Relaxed structures: Fm-3m ZrN(100) on P-3m1 Sb2Te(0001)

15 cells of ZrN(100) on 10 of Sb2Te(0001), with [01-3] along [1-100]; the film is strained by +3.2% and −0.7% in the plane and −0.2% along its normal. The learned potential PET-MAD placed the film on the substrate, for up to three pairs of terminations. DFT then relaxed up to 6 Å on each side of the interface, with the rest of the substrate held and the rest of the film rigid, and the same atoms of each slab alone.

The interface (90 N, 60 Sb, 30 Te and 90 Zr atoms), relaxed in r2SCAN+rVV10:
270
Lattice="0 7.4751 0 -21.5787 0 0 0 0 43.2" pbc="T T F"
Sb -21.574 0.003 6.785
Sb -17.259 0.003 6.785
Sb -12.943 0.003 6.785
Sb -8.627 0.003 6.785
Sb -4.311 0.003 6.785
Sb -19.416 3.74 6.785
Sb -15.101 3.74 6.785
Sb -10.785 3.74 6.785
Sb -6.469 3.74 6.785
Sb -2.154 3.74 6.785
Sb -21.573 2.499 8.301
Sb -17.258 2.499 8.301
Sb -12.942 2.499 8.301
Sb -8.626 2.499 8.301
Sb -4.31 2.499 8.301
Sb -19.415 6.237 8.301
Sb -15.1 6.237 8.301
Sb -10.784 6.237 8.301
Sb -6.468 6.237 8.301
Sb -2.152 6.237 8.301
Sb -19.424 1.243 10.602
Sb -15.109 1.243 10.602
Sb -10.793 1.243 10.602
Sb -6.477 1.243 10.602
Sb -2.162 1.243 10.602
Sb -17.267 4.981 10.602
Sb -12.951 4.981 10.602
Sb -8.635 4.981 10.602
Sb -4.319 4.981 10.602
Sb -0.004 4.981 10.602
Sb -17.263 0 12.116
Sb -12.947 0 12.116
Sb -8.632 0 12.116
Sb -4.316 0 12.116
Sb 0 0 12.116
Sb -19.421 3.737 12.116
Sb -15.105 3.737 12.116
Sb -10.789 3.737 12.116
Sb -6.474 3.737 12.116
Sb -2.158 3.737 12.116
Te -17.263 2.492 14.667
Te -12.947 2.492 14.667
Te -8.632 2.492 14.667
Te -4.316 2.492 14.667
Te 0 2.492 14.667
Te -19.421 6.229 14.667
Te -15.105 6.229 14.667
Te -10.789 6.229 14.667
Te -6.474 6.229 14.667
Te -2.158 6.229 14.667
Sb -19.421 1.246 16.358
Sb -15.105 1.246 16.358
Sb -10.789 1.246 16.358
Sb -6.474 1.246 16.358
Sb -2.158 1.246 16.358
Sb -17.263 4.983 16.358
Sb -12.947 4.983 16.358
Sb -8.632 4.983 16.358
Sb -4.316 4.983 16.358
Sb 0 4.983 16.358
Te -4.316 0.052 18.338
Te -10.786 3.749 18.347
Te -6.487 3.745 18.278
Te -2.197 3.771 18.349
Te -12.92 7.447 18.293
Te -8.634 7.466 18.328
Te -19.421 3.742 18.377
Te -15.102 3.727 18.414
Te -0.032 7.472 18.37
Te -17.28 0.047 18.487
Sb -10.749 6.202 20.148
Sb -8.62 2.403 20.201
Sb -4.293 2.511 20.175
Sb -17.285 2.627 20.167
Sb -2.186 6.197 20.169
Sb -12.902 2.519 20.286
Sb -0.064 2.503 20.294
Sb -6.437 6.185 20.291
Sb -15.162 6.313 20.339
Sb -19.492 6.362 20.263
Te -6.493 1.181 21.923
Te -2.259 1.328 21.936
Te -8.584 4.957 21.896
Te -15.021 1.234 22.023
Te -10.674 1.238 21.988
Te -12.854 4.832 22.022
Te -0.094 4.956 21.968
Te -19.688 1.174 22.109
Te -17.121 5.122 22.113
Te -4.414 5.058 22.074
Zr -21.2 0.648 24.923
Zr -14.041 0.675 24.943
Zr -6.835 0.667 24.93
N -4.665 1.408 24.948
Zr -2.504 2.132 24.93
Zr -9.727 2.163 24.93
N -7.563 2.913 24.944
Zr -5.39 3.649 24.934
Zr -12.598 3.679 24.926
Zr -1.062 5.128 24.934
Zr -15.478 5.152 24.929
Zr -8.28 5.152 24.931
Zr -18.337 6.63 24.945
Zr -3.959 6.628 24.93
N -19.022 1.416 25.032
N -11.91 1.437 24.973
Zr -16.897 2.155 24.977
N -14.754 2.94 24.974
N -0.349 2.873 24.959
Zr -19.785 3.637 24.979
N -17.648 4.347 25.017
N -10.443 4.412 24.955
N -3.204 4.359 24.971
N -20.471 5.889 24.974
N -6.133 5.908 24.958
N -13.332 5.955 24.977
Zr -11.156 6.662 24.958
N -1.782 7.343 24.951
N -16.198 7.387 24.983
N -8.996 7.393 24.952
N -21.218 0.653 27.119
N -14.029 0.672 27.139
N -6.834 0.664 27.137
N -2.519 2.143 27.132
N -16.902 2.155 27.131
N -9.716 2.163 27.12
N -19.782 3.644 27.131
N -5.395 3.648 27.113
N -12.59 3.667 27.128
N -15.469 5.15 27.12
N -1.077 5.134 27.132
N -8.276 5.151 27.141
N -18.341 6.633 27.122
N -3.956 6.633 27.112
N -11.154 6.652 27.117
Zr -19.061 1.392 27.227
Zr -11.881 1.428 27.211
Zr -4.673 1.403 27.202
Zr -14.739 2.92 27.219
Zr -7.558 2.906 27.204
Zr -0.37 2.886 27.215
Zr -17.622 4.401 27.226
Zr -10.43 4.401 27.208
Zr -3.227 4.39 27.209
Zr -20.507 5.895 27.217
Zr -13.318 5.905 27.215
Zr -6.123 5.895 27.205
Zr -16.181 7.384 27.223
Zr -8.986 7.397 27.21
Zr -1.792 7.373 27.206
Zr -21.221 0.661 29.476
Zr -14.028 0.661 29.476
Zr -6.835 0.661 29.476
N -19.063 1.409 29.476
N -11.87 1.409 29.476
N -4.677 1.409 29.476
Zr -16.905 2.156 29.476
Zr -9.712 2.156 29.476
Zr -2.519 2.156 29.476
N -14.747 2.903 29.476
N -7.554 2.903 29.476
N -0.361 2.903 29.476
Zr -19.782 3.651 29.476
Zr -12.589 3.651 29.476
Zr -5.396 3.651 29.476
N -17.624 4.399 29.476
N -10.431 4.399 29.476
N -3.239 4.399 29.476
Zr -15.467 5.146 29.476
Zr -8.274 5.146 29.476
Zr -1.081 5.146 29.476
N -20.502 5.894 29.476
N -13.309 5.894 29.476
N -6.116 5.894 29.476
Zr -18.344 6.641 29.476
Zr -11.151 6.641 29.476
Zr -3.958 6.641 29.476
N -16.186 7.388 29.476
N -8.993 7.388 29.476
N -1.8 7.388 29.476
N -21.221 0.661 31.762
N -14.028 0.661 31.762
N -6.835 0.661 31.762
Zr -19.063 1.409 31.762
Zr -11.87 1.409 31.762
Zr -4.677 1.409 31.762
N -16.905 2.156 31.762
N -9.712 2.156 31.762
N -2.519 2.156 31.762
Zr -14.747 2.903 31.762
Zr -7.554 2.903 31.762
Zr -0.361 2.903 31.762
N -19.782 3.651 31.762
N -12.589 3.651 31.762
N -5.396 3.651 31.762
Zr -17.624 4.399 31.762
Zr -10.431 4.399 31.762
Zr -3.239 4.399 31.762
N -15.467 5.146 31.762
N -8.274 5.146 31.762
N -1.081 5.146 31.762
Zr -20.502 5.894 31.762
Zr -13.309 5.894 31.762
Zr -6.116 5.894 31.762
N -18.344 6.641 31.762
N -11.151 6.641 31.762
N -3.958 6.641 31.762
Zr -16.186 7.388 31.762
Zr -8.993 7.388 31.762
Zr -1.8 7.388 31.762
Zr -21.222 0.661 34.03
Zr -14.029 0.661 34.03
Zr -6.836 0.661 34.03
Zr -16.906 2.156 34.03
Zr -9.713 2.156 34.03
Zr -2.521 2.156 34.03
Zr -19.783 3.651 34.03
Zr -12.59 3.651 34.03
Zr -5.398 3.651 34.03
Zr -15.468 5.146 34.03
Zr -8.275 5.146 34.03
Zr -1.082 5.146 34.03
Zr -18.345 6.641 34.03
Zr -11.152 6.641 34.03
Zr -3.959 6.641 34.03
N -19.062 1.407 34.063
N -11.869 1.407 34.063
N -4.676 1.407 34.063
N -14.746 2.902 34.063
N -7.553 2.902 34.063
N -0.36 2.902 34.063
N -17.623 4.397 34.063
N -10.43 4.397 34.063
N -3.238 4.397 34.063
N -20.5 5.892 34.063
N -13.307 5.892 34.063
N -6.115 5.892 34.063
N -16.185 7.387 34.063
N -8.992 7.387 34.063
N -1.799 7.387 34.063
Zr -19.062 1.408 36.206
Zr -11.87 1.408 36.206
Zr -4.677 1.408 36.206
Zr -14.747 2.903 36.206
Zr -7.554 2.903 36.206
Zr -0.361 2.903 36.206
Zr -17.624 4.398 36.206
Zr -10.431 4.398 36.206
Zr -3.238 4.398 36.206
Zr -20.501 5.893 36.206
Zr -13.308 5.893 36.206
Zr -6.115 5.893 36.206
Zr -16.185 7.388 36.206
Zr -8.992 7.388 36.206
Zr -1.799 7.388 36.206
N -21.219 0.66 36.394
N -14.026 0.66 36.394
N -6.833 0.66 36.394
N -16.903 2.155 36.394
N -9.71 2.155 36.394
N -2.517 2.155 36.394
N -19.78 3.65 36.394
N -12.587 3.65 36.394
N -5.394 3.65 36.394
N -15.464 5.145 36.394
N -8.271 5.145 36.394
N -1.079 5.145 36.394
N -18.341 6.64 36.394
N -11.149 6.64 36.394
N -3.956 6.64 36.394

The strained slab of Fm-3m ZrN(100) alone (90 N and 90 Zr atoms), relaxed in r2SCAN+rVV10:
180
Lattice="0 7.4751 0 -21.5787 0 0 0 0 25.6" pbc="T T F"
N -19.071 1.414 7.061
N -11.878 1.414 7.061
N -4.685 1.414 7.061
N -14.755 2.909 7.061
N -7.562 2.909 7.061
N -0.369 2.909 7.061
N -17.632 4.404 7.061
N -10.439 4.404 7.061
N -3.247 4.404 7.061
N -20.509 5.899 7.061
N -13.317 5.899 7.061
N -6.124 5.899 7.061
N -16.194 7.393 7.061
N -9.001 7.394 7.061
N -1.808 7.394 7.061
Zr -21.229 0.666 7.223
Zr -14.036 0.666 7.223
Zr -6.843 0.666 7.223
Zr -16.913 2.161 7.223
Zr -9.72 2.161 7.223
Zr -2.527 2.162 7.223
Zr -19.79 3.656 7.223
Zr -12.598 3.656 7.223
Zr -5.405 3.656 7.223
Zr -15.475 5.151 7.223
Zr -8.281 5.151 7.223
Zr -1.089 5.151 7.223
Zr -18.352 6.646 7.223
Zr -11.159 6.646 7.223
Zr -3.966 6.646 7.223
N -21.229 0.667 9.36
N -14.036 0.666 9.36
N -6.843 0.667 9.36
Zr -19.071 1.414 9.407
Zr -11.878 1.415 9.407
Zr -4.685 1.414 9.407
N -16.913 2.162 9.36
N -9.72 2.161 9.36
N -2.528 2.162 9.36
Zr -14.755 2.909 9.407
Zr -7.563 2.91 9.407
Zr -0.369 2.909 9.407
N -19.791 3.657 9.36
N -12.598 3.657 9.36
N -5.405 3.656 9.36
Zr -17.633 4.404 9.407
Zr -10.44 4.404 9.407
Zr -3.247 4.405 9.407
N -15.475 5.152 9.36
N -8.282 5.152 9.36
N -1.089 5.151 9.36
Zr -20.51 5.9 9.407
Zr -13.317 5.899 9.407
Zr -6.124 5.899 9.407
N -18.352 6.646 9.36
N -11.159 6.647 9.36
N -3.966 6.647 9.36
Zr -16.194 7.395 9.407
Zr -9.001 7.394 9.407
Zr -1.808 7.394 9.407
Zr -21.229 0.667 11.657
Zr -14.036 0.667 11.657
Zr -6.843 0.667 11.657
N -19.071 1.414 11.657
N -11.878 1.414 11.657
N -4.685 1.414 11.657
Zr -16.913 2.162 11.657
Zr -9.72 2.162 11.657
Zr -2.527 2.162 11.657
N -14.755 2.909 11.657
N -7.562 2.909 11.657
N -0.37 2.909 11.657
Zr -19.79 3.657 11.657
Zr -12.598 3.657 11.657
Zr -5.405 3.657 11.657
N -17.633 4.404 11.657
N -10.44 4.404 11.657
N -3.247 4.404 11.657
Zr -15.475 5.152 11.657
Zr -8.282 5.152 11.657
Zr -1.089 5.152 11.657
N -20.51 5.899 11.657
N -13.317 5.899 11.657
N -6.124 5.899 11.657
Zr -18.352 6.647 11.657
Zr -11.159 6.647 11.657
Zr -3.966 6.647 11.657
N -16.194 7.394 11.657
N -9.001 7.394 11.657
N -1.808 7.394 11.657
N -21.229 0.667 13.943
N -14.036 0.667 13.943
N -6.843 0.667 13.943
Zr -19.071 1.414 13.943
Zr -11.878 1.414 13.943
Zr -4.685 1.414 13.943
N -16.913 2.162 13.943
N -9.72 2.162 13.943
N -2.527 2.162 13.943
Zr -14.755 2.909 13.943
Zr -7.562 2.909 13.943
Zr -0.37 2.909 13.943
N -19.79 3.657 13.943
N -12.598 3.657 13.943
N -5.405 3.657 13.943
Zr -17.633 4.404 13.943
Zr -10.44 4.404 13.943
Zr -3.247 4.404 13.943
N -15.475 5.152 13.943
N -8.282 5.152 13.943
N -1.089 5.152 13.943
Zr -20.51 5.899 13.943
Zr -13.317 5.899 13.943
Zr -6.124 5.899 13.943
N -18.352 6.647 13.943
N -11.159 6.647 13.943
N -3.966 6.647 13.943
Zr -16.194 7.394 13.943
Zr -9.001 7.394 13.943
Zr -1.808 7.394 13.943
Zr -21.23 0.667 16.212
Zr -14.037 0.667 16.212
Zr -6.844 0.667 16.212
N -19.07 1.413 16.245
N -11.877 1.413 16.245
N -4.684 1.413 16.245
Zr -16.914 2.162 16.212
Zr -9.722 2.162 16.212
Zr -2.529 2.162 16.212
N -14.754 2.908 16.245
N -7.561 2.908 16.245
N -0.368 2.908 16.245
Zr -19.791 3.657 16.212
Zr -12.599 3.657 16.212
Zr -5.406 3.657 16.212
N -17.631 4.403 16.245
N -10.438 4.403 16.245
N -3.246 4.403 16.245
Zr -15.476 5.152 16.212
Zr -8.283 5.152 16.212
Zr -1.09 5.152 16.212
N -20.509 5.898 16.245
N -13.316 5.898 16.245
N -6.123 5.898 16.245
Zr -18.353 6.647 16.212
Zr -11.16 6.647 16.212
Zr -3.967 6.647 16.212
N -16.193 7.393 16.245
N -9 7.393 16.245
N -1.807 7.393 16.245
Zr -19.07 1.414 18.387
Zr -11.878 1.414 18.387
Zr -4.685 1.414 18.387
Zr -14.755 2.909 18.387
Zr -7.562 2.909 18.387
Zr -0.369 2.909 18.387
Zr -17.632 4.404 18.387
Zr -10.439 4.404 18.387
Zr -3.246 4.404 18.387
Zr -20.509 5.899 18.387
Zr -13.316 5.899 18.387
Zr -6.123 5.899 18.387
Zr -16.193 7.394 18.387
Zr -9 7.394 18.387
Zr -1.808 7.394 18.387
N -21.227 0.666 18.576
N -14.034 0.666 18.576
N -6.841 0.666 18.576
N -16.911 2.161 18.576
N -9.718 2.161 18.576
N -2.525 2.161 18.576
N -19.788 3.656 18.576
N -12.595 3.656 18.576
N -5.402 3.656 18.576
N -15.472 5.151 18.576
N -8.28 5.151 18.576
N -1.087 5.151 18.576
N -18.349 6.646 18.576
N -11.157 6.646 18.576
N -3.964 6.646 18.576

The interface (90 N, 60 Sb, 30 Te and 90 Zr atoms), relaxed in r2SCAN+rVV10:
270
Lattice="0 7.4751 0 -21.5787 0 0 0 0 43.2" pbc="T T F"
Te -17.263 2.493 6.846
Te -12.947 2.493 6.846
Te -8.631 2.493 6.846
Te -4.315 2.493 6.846
Te 0 2.493 6.846
Te -19.421 6.23 6.846
Te -15.105 6.23 6.846
Te -10.789 6.23 6.846
Te -6.473 6.23 6.846
Te -2.158 6.23 6.846
Sb -19.416 1.25 8.525
Sb -15.1 1.25 8.525
Sb -10.785 1.25 8.525
Sb -6.469 1.25 8.525
Sb -2.153 1.25 8.525
Sb -21.574 4.988 8.525
Sb -17.258 4.988 8.525
Sb -12.943 4.988 8.525
Sb -8.627 4.988 8.525
Sb -4.311 4.988 8.525
Te -17.262 0.002 10.488
Te -12.947 0.002 10.488
Te -8.631 0.002 10.488
Te -4.315 0.002 10.488
Te 0.001 0.002 10.488
Te -19.42 3.739 10.488
Te -15.104 3.739 10.488
Te -10.789 3.739 10.488
Te -6.473 3.739 10.488
Te -2.157 3.739 10.488
Sb -17.263 2.492 12.407
Sb -12.947 2.492 12.407
Sb -8.632 2.492 12.407
Sb -4.316 2.492 12.407
Sb 0 2.492 12.407
Sb -19.421 6.229 12.407
Sb -15.105 6.229 12.407
Sb -10.789 6.229 12.407
Sb -6.474 6.229 12.407
Sb -2.158 6.229 12.407
Te -19.421 1.246 14.098
Te -15.105 1.246 14.098
Te -10.789 1.246 14.098
Te -6.474 1.246 14.098
Te -2.158 1.246 14.098
Te -17.263 4.983 14.098
Te -12.947 4.983 14.098
Te -8.632 4.983 14.098
Te -4.316 4.983 14.098
Te 0 4.983 14.098
Sb -17.263 0 16.649
Sb -12.947 0 16.649
Sb -8.632 0 16.649
Sb -4.316 0 16.649
Sb 0 0 16.649
Sb -19.421 3.737 16.649
Sb -15.105 3.737 16.649
Sb -10.789 3.737 16.649
Sb -6.474 3.737 16.649
Sb -2.158 3.737 16.649
Sb -12.946 2.5 18.137
Sb -21.566 2.479 18.192
Sb -17.238 2.51 18.166
Sb -8.658 2.519 18.152
Sb -4.32 2.502 18.195
Sb -19.431 6.218 18.177
Sb -15.118 6.242 18.16
Sb -6.497 6.243 18.17
Sb -2.145 6.235 18.193
Sb -10.784 6.281 18.171
Sb -15.005 1.191 20.342
Sb -6.604 1.28 20.315
Sb -12.889 4.963 20.328
Sb -4.41 5.095 20.348
Sb -19.231 1.173 20.358
Sb -10.798 1.274 20.354
Sb -17.174 4.932 20.445
Sb -8.666 4.981 20.409
Sb -21.534 4.961 20.525
Sb -2.231 1.325 21.783
Sb -14.971 3.708 21.841
Sb -6.496 3.737 21.846
Sb -12.887 7.423 21.838
Sb -17.096 0.043 21.935
Sb -8.695 0.085 21.858
Sb -19.319 3.572 21.92
Sb -10.858 3.815 21.985
Sb -21.063 7.303 22.049
Sb -2.329 4.225 22.133
Sb -4.829 7.396 22.056
Zr -1.529 0.948 24.838
N -10.879 0.206 24.914
Zr -8.719 0.927 24.908
Zr -15.946 0.956 24.912
N -20.962 1.733 24.94
N -13.775 1.711 24.911
N -6.561 1.674 24.921
Zr -4.389 2.424 24.922
Zr -18.812 2.487 24.907
Zr -11.598 2.45 24.912
N -16.66 3.213 24.92
N -9.416 3.163 24.926
Zr -14.491 3.942 24.906
Zr -7.261 3.915 24.907
Zr -0.103 3.945 24.947
N -12.346 4.706 24.925
N -5.111 4.677 24.94
Zr -10.166 5.423 24.915
Zr -2.959 5.425 24.898
Zr -17.361 5.454 24.946
N -7.994 6.141 24.923
N -15.207 6.196 24.911
Zr -20.23 6.932 24.916
Zr -13.043 6.944 24.906
Zr -5.838 6.908 24.9
N -18.117 0.23 24.961
N -3.664 0.176 24.986
N -2.238 3.153 25.006
N -19.528 4.74 24.958
N -0.823 6.175 24.954
N -8.725 0.937 27.108
N -1.532 0.949 27.104
N -15.924 0.956 27.095
N -11.601 2.445 27.092
N -4.409 2.435 27.09
N -18.802 2.464 27.105
N -14.485 3.946 27.118
N -7.279 3.925 27.107
N -0.098 3.946 27.101
N -17.357 5.448 27.101
N -10.164 5.428 27.087
N -2.967 5.419 27.112
N -20.237 6.934 27.138
N -13.041 6.936 27.116
N -5.84 6.921 27.119
Zr -18.094 0.227 27.187
Zr -10.884 0.2 27.175
Zr -3.676 0.184 27.185
Zr -20.958 1.692 27.191
Zr -13.764 1.703 27.177
Zr -6.566 1.676 27.178
Zr -16.638 3.193 27.181
Zr -9.431 3.182 27.181
Zr -2.249 3.175 27.189
Zr -19.518 4.701 27.194
Zr -12.334 4.691 27.175
Zr -5.126 4.687 27.185
Zr -15.19 6.192 27.182
Zr -7.996 6.165 27.183
Zr -0.819 6.204 27.193
N -18.077 0.202 29.451
N -10.884 0.202 29.451
N -3.691 0.202 29.451
Zr -15.919 0.949 29.451
Zr -8.726 0.949 29.451
Zr -1.533 0.949 29.451
N -20.954 1.697 29.451
N -13.761 1.697 29.451
N -6.568 1.697 29.451
Zr -18.796 2.444 29.451
Zr -11.603 2.444 29.451
Zr -4.41 2.444 29.451
N -16.638 3.192 29.451
N -9.445 3.192 29.451
N -2.252 3.192 29.451
Zr -14.48 3.939 29.451
Zr -7.287 3.939 29.451
Zr -0.094 3.939 29.451
N -19.515 4.687 29.451
N -12.322 4.687 29.451
N -5.129 4.687 29.451
Zr -17.357 5.434 29.451
Zr -10.164 5.434 29.451
Zr -2.972 5.434 29.451
N -15.2 6.182 29.451
N -8.007 6.182 29.451
N -0.814 6.182 29.451
Zr -20.235 6.929 29.451
Zr -13.042 6.929 29.451
Zr -5.849 6.929 29.451
Zr -18.077 0.202 31.736
Zr -10.884 0.202 31.736
Zr -3.691 0.202 31.736
N -15.919 0.949 31.736
N -8.726 0.949 31.736
N -1.533 0.949 31.736
Zr -20.954 1.697 31.736
Zr -13.761 1.697 31.736
Zr -6.568 1.697 31.736
N -18.796 2.444 31.736
N -11.603 2.444 31.736
N -4.41 2.444 31.736
Zr -16.638 3.192 31.736
Zr -9.445 3.192 31.736
Zr -2.252 3.192 31.736
N -14.48 3.939 31.736
N -7.287 3.939 31.736
N -0.094 3.939 31.736
Zr -19.515 4.687 31.736
Zr -12.322 4.687 31.736
Zr -5.129 4.687 31.736
N -17.357 5.434 31.736
N -10.164 5.434 31.736
N -2.972 5.434 31.736
Zr -15.2 6.182 31.736
Zr -8.007 6.182 31.736
Zr -0.814 6.182 31.736
N -20.235 6.929 31.736
N -13.042 6.929 31.736
N -5.849 6.929 31.736
N -18.076 0.2 34.038
N -10.883 0.2 34.038
N -3.69 0.2 34.038
Zr -15.92 0.949 34.005
Zr -8.727 0.949 34.005
Zr -1.534 0.949 34.005
N -20.953 1.695 34.038
N -13.76 1.695 34.038
N -6.567 1.695 34.038
Zr -18.797 2.444 34.005
Zr -11.604 2.444 34.005
Zr -4.411 2.444 34.005
N -16.637 3.19 34.038
N -9.444 3.19 34.038
N -2.251 3.19 34.038
Zr -14.481 3.939 34.005
Zr -7.288 3.939 34.005
Zr -0.095 3.939 34.005
N -19.514 4.685 34.038
N -12.321 4.685 34.038
N -5.128 4.685 34.038
Zr -17.358 5.434 34.005
Zr -10.166 5.434 34.005
Zr -2.973 5.434 34.005
N -15.198 6.18 34.038
N -8.005 6.18 34.038
N -0.813 6.18 34.038
Zr -20.236 6.929 34.005
Zr -13.043 6.929 34.005
Zr -5.85 6.929 34.005
Zr -18.076 0.201 36.18
Zr -10.883 0.201 36.18
Zr -3.69 0.201 36.18
Zr -20.953 1.696 36.18
Zr -13.76 1.696 36.18
Zr -6.567 1.696 36.18
Zr -16.637 3.191 36.18
Zr -9.444 3.191 36.18
Zr -2.252 3.191 36.18
Zr -19.515 4.686 36.18
Zr -12.322 4.686 36.18
Zr -5.129 4.686 36.18
Zr -15.199 6.181 36.18
Zr -8.006 6.181 36.18
Zr -0.813 6.181 36.18
N -15.916 0.948 36.369
N -8.724 0.948 36.369
N -1.531 0.948 36.369
N -18.794 2.443 36.369
N -11.601 2.443 36.369
N -4.408 2.443 36.369
N -14.478 3.938 36.369
N -7.285 3.938 36.369
N -0.092 3.938 36.369
N -17.355 5.433 36.369
N -10.162 5.433 36.369
N -2.969 5.433 36.369
N -20.232 6.928 36.369
N -13.039 6.928 36.369
N -5.846 6.928 36.369
